Relaxed structures from a DFT study of C on Si's site next to C on Si's site in SiO2 (P3221)

They can include metastable forms, forms that only their symmetry keeps from distorting, and reference structures, such as a clean host or a free molecule. Many lattices were held, and may come from another functional. Learned potentials proposed many of the starting structures, and made any amorphous part.

A supercell with the defect (2 C, 96 O and 46 Si atoms, charge +1, net moment 1 μB), relaxed in HSE06:
144
Lattice="-12.2981 4.2602 0 -2.4596 -12.7805 0 7.3788 4.2602 10.8321" pbc="T T T"
Si -3.604 -6.341 0.017
Si -11.047 -1.99 0.022
Si -6.069 -2.01 0
Si -1.14 -1.982 0.007
Si -8.531 2.269 0.056
O -4.628 -10.064 0.41
O -12.139 -6.063 0.452
O -7.187 -6.102 0.625
O -4.625 -1.731 0.649
O -11.971 2.494 0.636
O -9.593 -1.771 0.67
O -7.086 2.542 0.702
O -2.227 -5.967 0.752
O -9.709 -6.78 1.013
O -4.701 -6.846 1.079
O -12.074 -2.53 1.15
O -7.102 -2.506 1.135
O -2.141 -2.466 1.167
O -9.535 1.751 1.2
O -4.612 1.802 1.156
O -2.194 -10.98 1.74
Si -11.116 -6.519 1.721
Si -6.127 -6.542 1.756
Si -8.55 -2.271 1.795
Si -3.589 -2.179 1.797
Si -11.006 1.979 1.822
Si -6.062 2.008 1.835
Si -1.205 -6.543 1.857
C -3.193 -10.947 2.411
O -1.794 -7.933 2.442
O -11.664 -7.844 2.408
O -9.06 -3.658 2.439
O 0.751 -3.667 2.437
O -6.612 -7.893 2.477
O -4.095 -3.536 2.49
O -6.577 0.612 2.45
O -1.562 0.802 2.493
O -11.044 -5.313 2.777
O -5.998 -5.348 2.825
O -3.466 -0.971 2.86
O -1.071 -5.465 3.044
O -8.454 -1.158 2.957
O 1.355 -1.179 3.002
O -5.981 3.096 3.021
O -3.576 -9.894 3.138
Si -10.063 -4.262 3.545
Si -2.625 -8.62 3.635
Si -7.526 -8.518 3.647
Si -5.055 -4.269 3.551
Si -0.155 -4.276 3.628
Si -7.511 -0.028 3.604
Si -2.56 0.114 3.608
Si -10.009 4.229 3.631
O -10.952 -3.102 4.22
O -1.102 -3.125 4.245
O -3.647 -7.566 4.298
O -8.48 -7.387 4.273
O -6.003 -3.179 4.255
O -8.448 1.092 4.274
O -3.517 1.207 4.274
O 1.376 1.046 4.396
O -1.611 -9.189 4.743
O -9.198 -4.951 4.716
O -4.13 -4.991 4.652
O -1.64 -0.583 4.728
O -8.959 3.609 4.69
O 0.804 -4.859 4.789
O -6.573 -0.665 4.754
O -4.13 3.692 4.827
Si -8.579 -6.259 5.419
Si -3.666 -6.349 5.37
Si 1.3 -6.263 5.406
Si -6.069 -2.05 5.395
Si -1.138 -1.972 5.371
Si -8.504 2.235 5.406
Si -3.585 2.313 5.445
Si 1.334 2.241 5.476
O -2.187 -6.135 5.961
O 0.325 -1.743 5.992
O -7.134 -5.94 6.07
O -9.542 -1.783 6.072
O -4.618 -1.805 6.05
O -7.058 2.42 6.092
O 2.791 2.514 6.09
O -2.125 2.561 6.07
O -7.073 -2.563 6.549
O 0.288 -6.764 6.56
O -4.67 -6.681 6.59
O 2.765 -2.468 6.57
O -2.132 -2.428 6.562
O -4.567 1.774 6.606
O -7.07 6.007 6.614
O 0.32 1.827 6.658
Si -1.188 -6.533 7.159
Si -6.121 -6.418 7.234
Si -8.521 -2.314 7.197
Si -3.582 -2.215 7.207
Si 1.293 -2.241 7.178
Si -6.025 1.989 7.248
Si 3.775 1.99 7.257
Si -1.153 2.062 7.255
O 0.761 -3.621 7.822
O -1.675 -7.887 7.879
O -9.063 -3.675 7.853
O -4.047 -3.588 7.926
O -6.46 0.583 7.937
O 3.239 0.6 7.859
O -1.693 0.677 7.87
O -4.148 4.995 7.925
O -1.186 -5.336 8.243
O 1.32 -1.124 8.34
O 3.955 -5.481 8.383
O -6.024 -5.247 8.376
O -3.573 -1.084 8.361
O -5.98 3.139 8.375
O 3.841 3.091 8.435
O -1.126 3.175 8.419
Si -0.253 -4.219 8.923
Si 2.322 -8.535 9.041
Si -4.989 -4.228 9.044
Si -7.401 -0.114 9.029
Si 2.308 -0.042 9.007
Si -2.634 0.059 9.016
Si -5.08 4.296 9.044
Si -0.146 4.287 9.047
O -1.186 -3.063 9.548
O 1.39 -7.382 9.677
O -5.877 -2.923 9.685
O 1.419 1.095 9.713
O -3.599 1.162 9.676
O -6.042 5.411 9.686
O -1.052 5.448 9.702
O 4.042 -3.307 9.829
O 0.592 -4.877 10.128
O 3.257 -0.774 10.083
O -6.344 -0.818 10.166
O -1.72 -0.579 10.181
O 0.792 3.626 10.175
O -4.161 3.661 10.211
O 5.743 3.668 10.195
O -4.168 -4.858 10.258
C -5.66 -1.871 10.391
Si 1.218 -6.21 10.761
Si -1.241 -2.001 10.76
